Relaxed crystal structures

NH4FeCl4 (I41/a), relaxed in r2SCAN+rVV10:
{"group": "I4_1/a", "origin": 2, "cell": {"a": 6.748, "c": 15.315}, "sites": [["N", "4a", 0, 0.25, 0.125], ["H", "16f", 0.0353, 0.1317, 0.164], ["Fe", "4b", 0, 0.25, 0.625], ["Cl", "16f", 0.138, 0.4852, 0.7042]]}

NH4CrCl3 (P-1), relaxed in r2SCAN+rVV10:
{"group": "P-1", "cell": {"a": 6.198, "b": 6.752, "c": 6.958, "alpha": 62.13, "beta": 85.14, "gamma": 84.03}, "sites": [["N", "2i", 0.2357, 0.6703, 0.6415], ["H", "2i", 0.0937, 0.6013, 0.7159], ["H", "2i", 0.2331, 0.8288, 0.6294], ["H", "2i", 0.2509, 0.679, 0.4891], ["H", "2i", 0.3645, 0.57, 0.731], ["Cr", "1a", 0, 0, 0], ["Cr", "1d", 0.5, 0, 0], ["Cl", "2i", 0.2147, 0.1478, 0.6679], ["Cl", "2i", 0.2152, 0.175, 0.1384], ["Cl", "2i", 0.3225, 0.6583, 0.1711]]}

Mo2(NH3)3Cl6 (Cm), relaxed in r2SCAN+rVV10:
{"group": "Cm", "cell": {"a": 6.138, "b": 10.565, "c": 8.698, "beta": 92.23}, "sites": [["Mo", "2a", 0.0534, 0, 0.1612], ["Mo", "2a", 1.0209, 0, 0.8465], ["Cl", "2a", 0.7045, 0, 0.0054], ["Cl", "4b", 0.1993, 0.1681, -0.0037], ["Cl", "4b", 0.9224, 0.1601, 0.3292], ["Cl", "2a", 0.3217, 0, 0.67], ["N", "2a", 0.3646, 0, 0.2904], ["N", "4b", 0.8445, 0.1404, 0.7013], ["H", "2a", 0.3354, 0, 0.4052], ["H", "4b", 0.4567, 0.0782, 0.2694], ["H", "4b", 0.8925, 0.1431, 0.5895], ["H", "4b", 0.8581, 0.2297, 0.7452], ["H", "4b", 0.6818, 0.1195, 0.6971]]}

KMnHCl2 (P4/mmm), relaxed in r2SCAN+rVV10:
{"group": "P4/mmm", "cell": {"a": 5.15, "c": 3.725}, "sites": [["Mn", "1a", 0, 0, 0], ["H", "1b", 0, 0, 0.5], ["Cl", "2f", 0, 0.5, 0], ["K", "1d", 0.5, 0.5, 0.5]]}

Fe2OCl4·4H2O (P-42m), relaxed in r2SCAN+rVV10:
{"group": "P-42m", "cell": {"a": 5.927, "c": 8.107}, "sites": [["O", "1a", 0, 0, 0], ["Fe", "2g", 0, 0, 0.2159], ["O", "4n", 0.2483, 0.2483, 0.2295], ["Cl", "4n", 0.2438, 0.7562, 0.3436], ["H", "8o", 0.399, 0.2138, 0.2706]]}

TcOCl2·2H2O (I222), relaxed in r2SCAN+rVV10:
{"group": "I222", "cell": {"a": 8.053, "b": 8.416, "c": 3.654}, "sites": [["Tc", "2a", 0, 0, 0], ["O", "2c", 0, 0, 0.5], ["O", "4e", 0.2558, 0, 0], ["Cl", "4g", 0, 0.2861, 0], ["H", "8k", 0.3247, 0.0884, 0.0809]]}

Fe2OCl4·4H2O (P-42m), relaxed in r2SCAN+U+rVV10:
{"group": "P-42m", "cell": {"a": 5.924, "c": 8.161}, "sites": [["O", "1a", 0, 0, 0], ["Fe", "2g", 0, 0, 0.216], ["O", "4n", 0.2479, 0.2479, 0.2311], ["Cl", "4n", 0.245, 0.755, 0.3448], ["H", "8o", 0.3989, 0.2135, 0.2717]]}
